Relaxed structures from a DFT study of an N dangling bond (backed by three Ga) near the interface of Al2O3 on GaN(0001)

They can include metastable forms and reference structures, such as a clean host or a free molecule. Learned potentials proposed many of the starting structures, and made any amorphous part.

A periodic cell (Al104Ga150H7N150O158, charge -1), relaxed in HSE06:
569
Lattice="11.037 11.47 0 -11.92 11.47 0 -0.3313 -0.3754 23.6772" pbc="T T T"
N -3.615 5.501 0.047
N 0.793 10.098 0.04
N -4.059 16.973 0.046
N 0.351 21.56 0.042
N 2.524 4.005 0.089
N -0.523 4.784 0.145
N -3.18 13.93 0.12
N 8.303 13.929 0.122
N 2.085 15.477 0.08
N -0.965 16.258 0.129
N 0.336 1.689 0.204
N 4.749 6.27 0.181
N -4.518 8.561 0.16
N 6.961 8.558 0.155
N -7.575 9.369 0.191
N 3.904 9.369 0.193
N -5.383 11.647 0.242
N 6.099 11.643 0.244
N -0.106 13.16 0.203
N 4.307 17.739 0.174
N 1.68 7.061 0.283
N -1.435 7.836 0.297
N -2.323 10.893 0.286
N 9.156 10.891 0.284
N 1.242 18.535 0.26
N -1.875 19.305 0.293
Ga -8.934 10.634 0.745
Ga 2.541 10.621 0.742
Ga -6.763 12.961 0.676
Ga 4.718 12.953 0.676
Ga -9.764 13.679 0.709
Ga 1.717 13.663 0.705
Ga -4.569 15.214 0.676
Ga 6.918 15.212 0.677
Ga -0.997 3.02 0.783
Ga 4.302 4.481 0.755
Ga 1.245 5.322 0.784
Ga -1.891 6.011 0.807
Ga -4.918 6.755 0.774
Ga 3.4 7.555 0.79
Ga 0.397 8.303 0.801
Ga -5.81 9.833 0.832
Ga 5.656 9.823 0.832
Ga -0.506 11.327 0.802
Ga -1.444 14.479 0.776
Ga 3.871 15.941 0.753
Ga 0.784 16.714 0.804
Ga -2.346 17.476 0.804
Ga -5.378 18.225 0.775
Ga 3.041 19.047 0.822
Ga -0.101 19.83 0.837
Ga -0.955 22.812 0.802
Ga -2.783 9.083 0.887
Ga 8.68 9.086 0.885
Ga -3.618 12.202 0.856
Ga 7.858 12.204 0.855
N 2.113 2.2 2.681
N -0.98 2.971 2.734
N 4.307 4.493 2.721
N -4.949 6.791 2.735
N 6.535 6.79 2.737
N -8.939 10.625 2.711
N 2.54 10.628 2.712
N -0.527 11.383 2.746
N -6.735 12.916 2.669
N 4.743 12.918 2.669
N 1.671 13.677 2.677
N -1.418 14.448 2.727
N -4.524 15.203 2.678
N 6.953 15.203 2.68
N 3.865 15.964 2.716
N 0.787 16.736 2.747
N -0.967 22.846 2.745
N 1.222 5.247 2.766
N -1.868 6.019 2.761
N 3.455 7.573 2.772
N 0.339 8.348 2.781
N -2.761 9.097 2.812
N 8.723 9.094 2.809
N -5.833 9.859 2.768
N 5.651 9.861 2.769
N -3.632 12.166 2.783
N 7.847 12.165 2.783
N -2.306 17.489 2.756
N 2.995 19.036 2.759
N -0.088 19.804 2.772
Ga 1.672 7.049 3.347
Ga -8.488 12.41 3.344
Ga 2.99 12.406 3.342
Ga -6.283 14.692 3.333
Ga 5.199 14.689 3.333
Ga 0.354 1.702 3.362
Ga 2.543 3.982 3.361
Ga -0.531 4.753 3.388
Ga -3.635 5.503 3.361
Ga 4.758 6.283 3.354
Ga -1.414 7.811 3.387
Ga -4.521 8.572 3.406
Ga 6.954 8.571 3.405
Ga -7.61 9.361 3.374
Ga 3.868 9.354 3.369
Ga 0.793 10.109 3.398
Ga -2.297 10.886 3.399
Ga 9.178 10.887 3.4
Ga -5.412 11.66 3.369
Ga 6.066 11.658 3.368
Ga -0.088 13.17 3.36
Ga -3.194 13.959 3.371
Ga 8.285 13.958 3.373
Ga 2.108 15.448 3.362
Ga -0.978 16.223 3.388
Ga -4.081 16.973 3.36
Ga 4.323 17.746 3.359
Ga 1.231 18.517 3.395
Ga -1.863 19.277 3.39
Ga 0.354 21.586 3.403
N 0.348 1.692 5.322
N 2.543 3.98 5.328
N -0.54 4.748 5.349
N -3.632 5.517 5.316
N 4.763 6.288 5.317
N 1.664 7.043 5.33
N -1.42 7.808 5.345
N -7.613 9.357 5.326
N 3.868 9.362 5.329
N -2.294 10.883 5.349
N 9.185 10.882 5.349
N -5.402 11.653 5.32
N 6.077 11.654 5.32
N -8.495 12.405 5.306
N 2.983 12.41 5.306
N -0.093 13.166 5.321
N -3.179 13.942 5.329
N 8.297 13.94 5.332
N -6.275 14.694 5.297
N 5.201 14.696 5.297
N 2.099 15.455 5.323
N -0.976 16.221 5.343
N -4.069 16.987 5.315
N 4.317 17.761 5.314
N 1.223 18.513 5.344
N -1.857 19.278 5.342
N 0.343 21.576 5.348
N -4.513 8.589 5.35
N 6.968 8.589 5.351
N 0.785 10.111 5.35
Ga 4.315 4.501 5.925
Ga 6.529 6.795 5.949
Ga 3.427 7.567 5.938
Ga -6.734 12.919 5.948
Ga 4.744 12.918 5.948
Ga 3.874 15.97 5.927
Ga -0.088 -0.083 5.993
Ga 2.105 2.203 5.974
Ga -0.969 2.965 5.979
Ga 1.226 5.266 5.974
Ga -1.868 6.025 5.964
Ga -4.948 6.796 5.95
Ga -8.046 7.568 5.952
Ga 0.349 8.318 5.974
Ga -2.731 9.092 5.973
Ga 8.745 9.092 5.973
Ga -5.844 9.871 5.958
Ga 5.633 9.87 5.957
Ga -8.934 10.63 5.975
Ga 2.545 10.63 5.972
Ga -0.527 11.386 5.991
Ga -3.63 12.152 5.96
Ga 7.846 12.152 5.962
Ga 1.663 13.671 5.974
Ga -1.41 14.434 5.978
Ga -4.514 15.209 5.951
Ga 6.965 15.209 5.952
Ga 0.784 16.731 5.988
Ga -2.309 17.494 5.965
Ga -0.097 19.792 5.987
N 2.096 2.199 7.938
N -0.96 2.951 7.942
N -4.066 3.741 7.903
N 4.313 4.511 7.872
N -1.873 6.021 7.918
N -4.939 6.815 7.896
N 6.542 6.814 7.896
N -8.052 7.574 7.903
N 3.426 7.574 7.897
N 0.347 8.314 7.937
N -2.715 9.092 7.925
N -5.847 9.882 7.906
N 5.633 9.883 7.907
N -8.946 10.629 7.924
N 2.533 10.631 7.925
N -0.516 11.377 7.95
N -3.627 12.142 7.915
N 7.851 12.14 7.917
N -6.745 12.921 7.896
N 4.733 12.922 7.897
N 1.655 13.672 7.937
N -1.4 14.423 7.941
N -4.506 15.211 7.902
N 3.871 15.983 7.872
N -2.312 17.491 7.917
N -0.094 19.783 7.941
N -3.154 20.561 7.925
N 1.217 5.261 7.956
N -11.994 11.374 7.95
N 0.776 16.731 7.961
Ga -2.741 2.454 8.537
Ga 2.569 3.981 8.537
Ga -6.71 6.3 8.489
Ga 4.767 6.301 8.483
Ga -4.5 8.618 8.513
Ga 6.977 8.617 8.512
Ga -7.615 9.365 8.537
Ga 3.863 9.363 8.534
Ga -3.183 13.925 8.536
Ga -6.286 14.706 8.502
Ga 5.192 14.705 8.503
Ga 2.13 15.449 8.542
Ga 0.349 1.67 8.628
Ga -0.572 4.75 8.573
Ga -3.635 5.529 8.556
Ga 1.677 7.056 8.566
Ga -1.411 7.789 8.579
Ga -10.688 10.084 8.611
Ga 0.791 10.082 8.608
Ga -2.284 10.881 8.574
Ga 9.194 10.88 8.575
Ga -5.408 11.673 8.551
Ga 6.069 11.673 8.553
Ga -8.498 12.403 8.581
Ga 2.981 12.402 8.582
Ga -0.092 13.14 8.627
Ga -1.015 16.219 8.577
Ga -4.077 16.999 8.555
Ga 1.236 18.526 8.574
Ga -1.854 19.259 8.582
N -6.695 6.321 10.413
N 4.783 6.32 10.409
N -4.489 8.67 10.446
N 6.989 8.669 10.445
N -6.289 14.727 10.429
N 5.189 14.728 10.429
N -2.738 2.458 10.474
N 2.599 3.978 10.501
N -3.665 5.536 10.519
N -1.408 7.755 10.536
N -7.625 9.378 10.478
N 3.853 9.377 10.477
N -2.259 10.888 10.523
N 9.218 10.886 10.524
N -5.43 11.72 10.498
N 6.044 11.721 10.503
N -8.521 12.398 10.537
N 2.957 12.398 10.539
N -3.179 13.93 10.473
N 2.159 15.449 10.505
N -4.105 17.005 10.518
N -1.849 19.224 10.537
N 0.345 1.636 10.627
N -0.603 4.746 10.551
N 1.699 7.03 10.555
N -10.674 10.018 10.576
N 0.804 10.019 10.576
N -0.096 13.108 10.626
N -1.044 16.216 10.553
N 1.258 18.5 10.559
Ga -4.087 3.721 11.047
Ga 1.223 5.218 11.001
Ga -4.529 15.191 11.048
Ga 0.782 16.688 11.004
Ga -1.004 2.931 11.139
Ga 4.375 4.558 11.067
Ga -4.965 6.875 11.068
Ga 6.513 6.873 11.064
Ga -7.986 7.59 11.081
Ga 3.491 7.588 11.078
Ga -2.703 9.111 11.086
Ga 8.774 9.11 11.088
Ga -5.847 9.926 11.059
Ga 5.63 9.924 11.058
Ga -1.446 14.401 11.141
Ga 3.936 16.029 11.072
Ga 2.123 2.217 11.2
Ga 0.341 8.236 11.249
Ga -8.939 10.616 11.205
Ga 2.54 10.614 11.206
Ga -3.637 12.146 11.164
Ga 7.84 12.145 11.164
Ga -6.77 12.992 11.16
Ga 4.705 12.995 11.166
Ga 1.681 13.686 11.201
Ga -1.943 6.023 11.269
Ga -11.987 11.27 11.292
Ga -0.508 11.271 11.292
Ga -2.386 17.492 11.27
Ga -0.101 19.707 11.25
H -3.596 12.113 12.704
H 7.877 12.107 12.704
O 1.093 5.033 12.833
O -4.888 7.398 12.831
O 6.591 7.39 12.828
O 0.652 16.502 12.836
O -7.589 7.517 12.882
O 3.89 7.509 12.879
O -2.397 8.967 12.916
O -6.149 10.007 12.874
O 5.331 9.994 12.875
O -7.112 13.394 12.936
O 4.348 13.419 12.936
O -4.606 14.844 12.871
O 6.871 14.843 12.87
O -7.165 16.239 12.92
O 4.321 16.252 12.922
O -2.84 20.43 12.916
O 1.842 2.464 13.04
O 1.397 13.932 13.041
O -1.085 3.006 13.077
O -2.443 6.14 13.133
O -0.242 10.713 13.091
O -8.923 10.838 13.091
O 2.56 10.838 13.094
O -1.527 14.478 13.08
O -2.883 17.607 13.134
O -0.684 22.17 13.088
O 0.229 7.854 13.162
O -0.213 19.321 13.16
Al -3.329 7.679 13.661
Al -6.321 14.768 13.743
Al 5.158 14.78 13.745
Al -3.774 19.144 13.659
Al 0.508 3.593 13.787
Al -6.178 8.395 13.803
Al 5.301 8.382 13.802
Al 0.068 15.06 13.787
Al -2.758 2.907 13.88
Al 4.031 6.075 13.91
Al 0.835 6.377 13.94
Al -7.315 10.905 13.939
Al 4.167 10.886 13.942
Al -3.201 14.377 13.885
Al 3.594 17.555 13.912
Al 0.396 17.848 13.94
Al -0.904 9.208 14.065
Al -1.348 20.671 14.065
Al -10.35 11.131 14.304
Al 1.131 11.14 14.307
Al -9.086 13.866 14.531
Al 2.401 13.87 14.523
O -3.265 12.804 14.748
O 8.211 12.804 14.742
O -0.29 5.231 14.825
O 2.432 6.201 14.752
O -4.507 8.63 14.846
O 6.973 8.622 14.846
O -0.729 16.707 14.83
O 1.992 17.673 14.752
Al -2.142 5.744 14.916
Al -2.581 17.212 14.915
O 5.091 6.863 15.048
O -7.222 9.431 14.972
O 4.26 9.418 14.977
O -6.388 11.945 15.015
O 5.088 11.943 15.005
O -7.796 15.04 15.003
O 3.681 15.054 15.004
O -6.393 6.876 15.055
O -1.839 7.633 15.098
O -2.275 19.097 15.102
O 0.414 0.781 15.161
O -2.512 4.026 15.172
O 0.707 9.63 15.232
O 9.444 10.247 15.205
O -2.031 10.256 15.208
O -8.875 12.213 15.217
O 2.601 12.22 15.221
O -0.022 12.256 15.176
O -5.26 14.447 15.219
O 6.213 14.449 15.221
O -2.949 15.496 15.178
O 0.265 21.091 15.234
O 1.352 3.138 15.353
Al -1.773 11.981 15.366
Al 9.701 11.972 15.358
O 0.915 14.615 15.352
Al -4.895 12.644 15.587
Al 6.581 12.644 15.582
O -3.959 5.946 15.656
O -4.391 17.416 15.662
Al -3.507 9.642 15.931
Al 7.967 9.64 15.932
Al -4.974 7.332 16.119
Al 6.503 7.326 16.118
Al -4.016 4.225 16.287
Al -4.458 15.694 16.288
Al 2.42 6.491 16.504
O -4.217 11.094 16.548
O 7.26 11.095 16.543
Al -7.419 12.313 16.503
Al 4.06 12.312 16.499
Al 1.987 17.965 16.501
Al 0.621 1.964 16.628
Al -0.166 5.064 16.634
Al 0.188 13.451 16.636
Al -0.596 16.547 16.633
Al -7.405 9.163 16.66
Al 4.068 9.159 16.667
Al -7.576 15.424 16.73
Al 3.904 15.426 16.733
O -1.154 1.433 16.83
O -8.887 8.22 16.837
O 2.581 8.219 16.833
O -1.591 12.933 16.83
O -1.756 5.828 16.938
O 0.744 6.498 16.88
Al 0.971 9.098 16.888
O 0.309 17.985 16.881
Al 0.53 20.553 16.888
Al -1.862 7.611 17.027
O -2.187 17.299 16.958
Al -2.305 19.081 17.023
O -3.511 8.279 17.072
O 7.969 8.279 17.076
O -5.765 12.904 17.202
O 5.712 12.904 17.196
O -6.151 8.059 17.349
O 5.33 8.054 17.343
O -8.1 13.832 17.298
O 3.377 13.834 17.296
O 3.232 5.214 17.399
O -0.717 8.908 17.433
O -5.996 15.981 17.37
O 5.481 15.986 17.373
O 2.788 16.686 17.409
O -1.158 20.372 17.439
O -0.023 3.541 17.491
O -7.5 10.755 17.462
O 3.979 10.757 17.456
O -0.433 15.038 17.507
O -2.968 3.822 17.765
O -3.409 15.294 17.769
Al -1.902 2.465 18.016
Al -2.363 13.929 18.027
Al -4.769 11.828 18.069
Al 6.715 11.835 18.067
O -10.424 12.844 18.099
O 1.056 12.869 18.125
O -9.933 9.846 18.472
O 1.544 9.859 18.468
Al -2.412 5.362 18.69
O -3.422 12.651 18.749
O 8.061 12.659 18.745
Al -2.858 16.829 18.699
O -1.788 7.218 18.978
Al -8.602 13.803 18.994
Al 2.868 13.796 18.987
O -2.227 18.685 18.998
Al -6.411 7.686 19.065
Al 5.069 7.684 19.061
Al -1.206 9.309 19.12
Al -1.649 20.783 19.12
O 5.911 10.802 19.244
Al -10.391 11.448 19.2
Al 1.086 11.452 19.212
Al -6.029 16.117 19.202
Al 5.455 16.114 19.203
O 2.132 3.678 19.327
O -5.573 10.799 19.25
O -0.638 11.026 19.31
O -1.076 22.494 19.321
Al 0.311 3.479 19.383
O -0.752 4.971 19.393
Al 2.929 5.323 19.379
O -6.83 6.018 19.415
O 4.651 6.016 19.397
O -7.74 8.817 19.424
O 3.745 8.821 19.398
O -2.8 10.122 19.365
O 8.68 10.123 19.363
Al -7.392 10.656 19.361
Al 4.091 10.655 19.361
Al -0.129 14.942 19.382
O 1.698 15.151 19.356
O -1.21 16.433 19.444
Al 2.489 16.795 19.378
O -0.912 2.203 19.498
O 1.678 6.649 19.452
O -1.362 13.675 19.499
O 1.228 18.115 19.458
Al 1.938 8.453 19.648
O -8.533 12.075 19.596
O 2.951 12.074 19.596
O -3.937 5.205 19.705
Al -2.062 11.976 19.686
Al 9.419 11.982 19.682
O -7.103 14.747 19.677
O 4.37 14.751 19.679
O -4.382 16.673 19.707
Al 1.494 19.919 19.654
Al -0.201 6.665 19.818
Al -0.645 18.137 19.818
O -4.994 8.11 19.946
O 6.49 8.107 19.941
Al -4.369 9.695 19.879
Al 7.11 9.695 19.874
O 0.104 8.494 20.075
O -0.335 19.97 20.082
O -10.34 11.187 21.136
O 1.129 11.208 21.137
O 0.536 3.646 21.303
O 3.074 5.112 21.279
O -7.51 10.625 21.323
O 3.982 10.628 21.321
O 0.096 15.105 21.31
O 2.61 16.609 21.305
O 2.046 8.706 21.438
O -2.609 12.104 21.415
O 8.874 12.104 21.413
O -5.191 13.582 21.358
O 6.297 13.579 21.355
O -0.764 6.298 21.521
O -9.446 8.652 21.472
O -8.526 13.761 21.542
O 2.964 13.758 21.547
O -6.118 16.26 21.535
O 5.367 16.253 21.534
O -2.507 3.861 21.591
O -4.241 9.765 21.645
O 7.242 9.759 21.641
Al -6.687 14.431 21.568
Al 4.802 14.421 21.567
O -2.958 15.332 21.591
O -1.148 17.788 21.557
Al -3.867 5.137 21.658
O -3.473 6.93 21.733
O -6.656 7.647 21.75
O 4.821 7.647 21.741
O -1.453 9.262 21.742
Al -8.763 11.933 21.681
Al 2.719 11.925 21.68
Al -4.323 16.604 21.66
O -3.905 18.395 21.729
O -1.894 20.735 21.746
Al 0.484 9.592 21.782
Al 0.032 21.067 21.771
Al 2.229 3.663 21.886
Al -4.852 8.076 21.901
Al 6.621 8.071 21.895
Al -3.579 13.611 21.913
Al 7.909 13.615 21.913
Al 1.796 15.116 21.866
Al -1.314 15.991 21.924
Al -0.863 4.53 21.954
Al 4.461 5.904 22.005
Al -7.822 9.009 22.013
Al 3.655 9.01 22.022
Al 4.04 17.37 21.991
Al -2.711 10.477 22.145
Al 8.763 10.481 22.143
Al -2.298 18.998 22.146
Al -1.854 7.524 22.153
H -0.018 1.298 22.863
H -5.676 11.24 22.9
H 5.801 11.234 22.902
H -0.458 12.759 22.862
H 0.908 18.187 22.919
N -8.83 11.986 23.656
N 2.652 11.986 23.655
N -6.664 14.342 23.658
N 4.819 14.339 23.657
